Relaxed surfaces of V5Sc2Sb7Co6 (I-4m2)

Miller indices refer to the conventional cell with roughly a = 4.1 Å, c = 40.7 Å. A slab's termination, or an adsorbate's site, needn't be the most stable one. Unless it was free, the lattice is the bulk crystal's, which may come from another functional.

A (001) slab (6 Co, 7 Sb, 2 Sc and 5 V atoms, net moment 4 μB), relaxed in PBEsol:
20
Lattice="4.0814 0 0 0 4.0814 0 0 0 32.6225" pbc="T T F"
Sc 0 0 7.621
Sb 2.041 2.041 7.636
Co 0 2.041 9.247
Sb 0 0 10.615
V 2.041 2.041 10.555
Co 2.041 0 11.996
Sb 2.041 2.041 13.431
V 0 0 13.471
Co 0 2.041 14.862
Sb 0 0 16.311
V 2.041 2.041 16.311
Co 2.041 0 17.761
V 0 0 19.151
Sb 2.041 2.041 19.191
Co 0 2.041 20.626
Sb 0 0 22.007
V 2.041 2.041 22.067
Co 2.041 0 23.376
Sc 0 0 25.001
Sb 2.041 2.041 24.987
